Relaxed surfaces of Mg3MoO6 (R3)

Miller indices refer to the conventional cell with roughly a = 5.2 Å, c = 14.0 Å. A slab's termination, or an adsorbate's site, needn't be the most stable one. Unless it was free, the lattice is the bulk crystal's, which may come from another functional.

A (10-10) slab (21 Mg, 7 Mo and 42 O atoms), relaxed in r2SCAN+rVV10 with the first 30 atoms held:
70
Lattice="5.1061 0 0 0 13.7375 0 0 0 26.3801" pbc="T T F"
O 4.334 3.832 11.514
O 0.929 10.623 11.561
Mg 2.553 2.953 11.712
O 0.681 6.044 11.72
Mg 2.553 6.924 11.712
O 4.045 8.412 11.743
Mo 2.553 9.721 11.712
Mg 2.553 13.732 11.712
O 0.943 1.465 11.855
O 4.387 12.991 11.879
O 3.482 1.465 13.035
O 1.781 8.412 12.988
Mo 0 0.563 13.186
Mg 0 4.574 13.186
Mg 0 7.532 13.186
O 3.234 10.623 13.194
Mg 0 11.503 13.186
O 1.492 12.991 13.217
O 3.496 6.044 13.329
O 1.834 3.832 13.353
O 0.929 6.044 14.509
O 4.334 12.991 14.462
O 0.681 1.465 14.668
Mg 2.553 2.345 14.66
O 4.045 3.832 14.691
Mo 2.553 5.142 14.66
Mg 2.553 9.153 14.66
Mg 2.553 12.111 14.66
O 4.387 8.412 14.827
O 0.943 10.623 14.803
O 3.635 1.166 7.335
Mg 0.135 0.006 7.486
O 1.848 12.821 7.544
O 1.054 1.424 8.584
Mo 2.626 0.558 8.651
O 4.212 12.752 8.722
O 1.022 5.97 8.908
Mg 2.716 11.595 8.882
O 4.304 3.944 8.953
Mg 2.577 4.775 9.034
Mg 0.002 2.434 10.143
O 3.547 6.169 10.134
O 1.873 12.878 10.077
O 3.348 1.319 10.163
Mo 5.101 5.201 10.154
O 1.503 3.77 10.251
O 3.653 10.494 10.251
Mg 0.049 12.248 10.338
O 1.82 8.556 10.405
Mg 0.004 9.11 10.397
O 1.702 3.952 15.873
Mg 0.005 6.967 15.929
Mg 0.027 0.086 16.088
Mg 0.034 2.876 16.082
O 3.519 10.578 16.068
O 3.352 6.074 16.158
O 1.519 8.38 16.165
Mo 0.046 9.771 16.246
O 1.791 13.007 16.241
O 3.558 1.55 16.286
Mg 2.826 7.569 17.211
O 1.004 1.575 17.412
Mg 2.632 11.787 17.425
O 4.499 8.388 17.452
O 0.808 10.718 17.627
O 4.103 13.07 17.585
Mo 2.6 0.841 17.791
Mg 0.336 12.428 18.642
O 2.044 13.056 18.938
O 3.278 1.797 19.014

A (10-10) slab (33 Mg, 11 Mo and 66 O atoms), relaxed in r2SCAN+rVV10 with the first 47 atoms held:
110
Lattice="5.1061 0 0 0 13.7375 0 0 0 32.2762" pbc="T T F"
Mo 0 0.563 13.186
Mg 0 4.574 13.186
Mg 0 7.532 13.186
O 3.234 10.623 13.194
Mg 0 11.503 13.186
O 1.492 12.991 13.217
O 3.496 6.044 13.329
O 1.834 3.832 13.353
O 0.929 6.044 14.509
O 4.334 12.991 14.462
O 0.681 1.465 14.668
Mg 2.553 2.345 14.66
O 4.045 3.832 14.691
Mo 2.553 5.142 14.66
Mg 2.553 9.153 14.66
Mg 2.553 12.111 14.66
O 4.387 8.412 14.827
O 0.943 10.623 14.803
O 1.781 3.832 15.937
O 3.482 10.623 15.983
Mg 0 2.953 16.134
O 3.234 6.044 16.142
Mg 0 6.924 16.134
Mo 0 9.721 16.134
Mg 0 13.732 16.134
O 1.492 8.412 16.165
O 3.496 1.465 16.277
O 1.834 12.991 16.301
O 4.334 8.412 17.411
O 0.929 1.465 17.457
Mo 2.553 0.563 17.608
Mg 2.553 4.574 17.608
Mg 2.553 7.532 17.608
O 0.681 10.623 17.616
Mg 2.553 11.503 17.608
O 4.045 12.991 17.639
O 4.387 3.832 17.775
O 0.943 6.044 17.751
O 3.482 6.044 18.931
O 1.781 12.991 18.885
O 3.234 1.465 19.09
Mg 0 2.345 19.082
O 1.492 3.832 19.113
Mo 0 5.142 19.082
Mg 0 9.153 19.082
Mg 0 12.111 19.082
O 3.496 10.623 19.225
O 3.678 1.158 7.333
Mg 0.166 13.73 7.501
O 1.885 12.826 7.551
O 1.09 1.444 8.567
Mo 2.658 0.567 8.651
O 4.237 12.759 8.753
O 4.37 3.938 8.943
O 1.09 5.955 8.913
Mg 2.731 11.605 8.915
Mg 2.635 4.746 9.009
Mg 0.049 2.417 10.133
Mo 0.055 5.19 10.149
O 3.603 6.155 10.1
O 1.893 12.926 10.074
O 3.384 1.339 10.16
O 3.626 10.445 10.24
O 1.558 3.773 10.258
O 1.78 8.509 10.418
Mg 5.085 9.118 10.445
Mg 0.076 12.289 10.378
O 4.39 3.814 11.504
O 0.958 10.71 11.471
Mg 2.545 6.869 11.615
Mg 2.56 0.03 11.715
Mg 2.61 2.998 11.723
O 0.712 6.06 11.733
Mo 2.527 9.685 11.708
O 0.935 1.406 11.824
O 4.004 8.383 11.803
O 4.34 12.963 11.938
O 3.484 1.471 13.022
O 1.746 8.475 12.97
O 1.874 8.408 19.262
O 4.349 3.835 20.356
O 0.998 10.677 20.366
Mg 2.574 0.032 20.516
O 0.697 6.078 20.532
Mg 2.531 3.068 20.561
Mg 2.588 6.877 20.58
O 4.071 8.411 20.647
Mo 2.569 9.667 20.642
O 0.978 1.436 20.822
O 4.402 13.061 20.766
O 1.683 8.535 21.812
Mg 0.053 11.574 21.806
O 3.553 1.445 22.044
Mg 0.012 4.669 22.007
Mg 0.033 7.435 22.02
O 3.402 10.637 22.075
O 1.555 12.963 22.068
Mo 0.06 0.611 22.214
O 1.789 3.891 22.158
O 3.569 6.124 22.192
Mg 2.873 12.168 23.094
Mg 2.606 2.636 23.334
O 1.008 6.182 23.317
O 4.559 12.932 23.393
O 4.091 3.928 23.523
O 0.827 1.564 23.618
Mo 2.591 5.43 23.722
Mg 0.316 3.252 24.579
O 2.012 3.946 24.853
O 3.285 6.413 24.914
